Relaxed surfaces of SiV3TaTe4 (Ama2)

Miller indices refer to the conventional cell with roughly a = 4.7 Å, b = 14.1 Å, c = 14.1 Å. A slab's termination, or an adsorbate's site, needn't be the most stable one. Unless it was free, the lattice is the bulk crystal's, which may come from another functional.

A (011) slab with CO added as an adsorbate (COSi4Ta4Te16V12), relaxed in RPBE with the first 20 atoms held:
38
Lattice="9.2416 0 0 0 10.1828 0 0 0 22.1261" pbc="T T F"
Te 1.155 8.991 6.177
Te 5.776 8.991 6.177
Te 3.466 1.692 6.28
Te 8.086 1.692 6.28
V 3.466 9.53 7.682
V 8.086 9.53 7.682
V 1.155 0.994 7.802
V 5.776 0.994 7.802
Te 3.466 6.846 8.032
Te 8.086 6.846 8.032
Te 1.155 3.681 8.546
Te 5.776 3.681 8.546
V 1.155 8.231 8.801
V 5.776 8.231 8.801
Ta 3.466 2.174 9.084
Ta 8.086 2.174 9.084
Si 0 0 9.77
Si 2.31 0 9.77
Si 4.621 0 9.77
Si 6.931 0 9.77
V 3.466 8.09 10.466
V 8.086 8.09 10.466
V 1.155 1.964 10.79
V 5.776 1.964 10.79
Te 1.155 6.505 10.903
Te 5.776 6.505 10.903
Te 3.466 3.408 11.612
Te 8.086 3.408 11.612
Ta 1.155 9.168 11.826
Ta 5.776 9.168 11.826
V 3.466 0.684 11.886
V 8.086 0.684 11.886
Te 3.465 8.409 13.266
Te 8.087 8.409 13.266
Te 1.155 1.285 13.455
Te 5.776 1.285 13.455
C 1.155 4.178 17.127
O 1.155 3.317 17.874

A (011) slab with CO added as an adsorbate (COSi4Ta4Te16V12), relaxed in RPBE with the first 20 atoms held:
38
Lattice="9.2416 0 0 0 10.1828 0 0 0 22.1261" pbc="T T F"
Te 1.155 8.991 6.177
Te 5.776 8.991 6.177
Te 3.466 1.692 6.28
Te 8.086 1.692 6.28
V 3.466 9.53 7.682
V 8.086 9.53 7.682
V 1.155 0.994 7.802
V 5.776 0.994 7.802
Te 3.466 6.846 8.032
Te 8.086 6.846 8.032
Te 1.155 3.681 8.546
Te 5.776 3.681 8.546
V 1.155 8.231 8.801
V 5.776 8.231 8.801
Ta 3.466 2.174 9.084
Ta 8.086 2.174 9.084
Si 0 0 9.77
Si 2.31 0 9.77
Si 4.621 0 9.77
Si 6.931 0 9.77
V 3.466 8.091 10.488
V 8.086 8.087 10.462
V 1.156 1.953 10.783
V 5.776 1.954 10.783
Te 1.161 6.498 10.892
Te 5.77 6.498 10.891
Te 8.086 3.446 11.563
Te 3.466 3.362 11.674
V 8.086 0.651 11.809
Ta 1.145 9.164 11.819
Ta 5.786 9.163 11.819
V 3.466 0.676 12.144
Te 8.086 8.354 13.247
Te 3.465 8.317 13.275
Te 0.914 1.349 13.414
Te 6.017 1.349 13.414
C 3.465 0.85 14.192
O 3.465 0.929 15.359
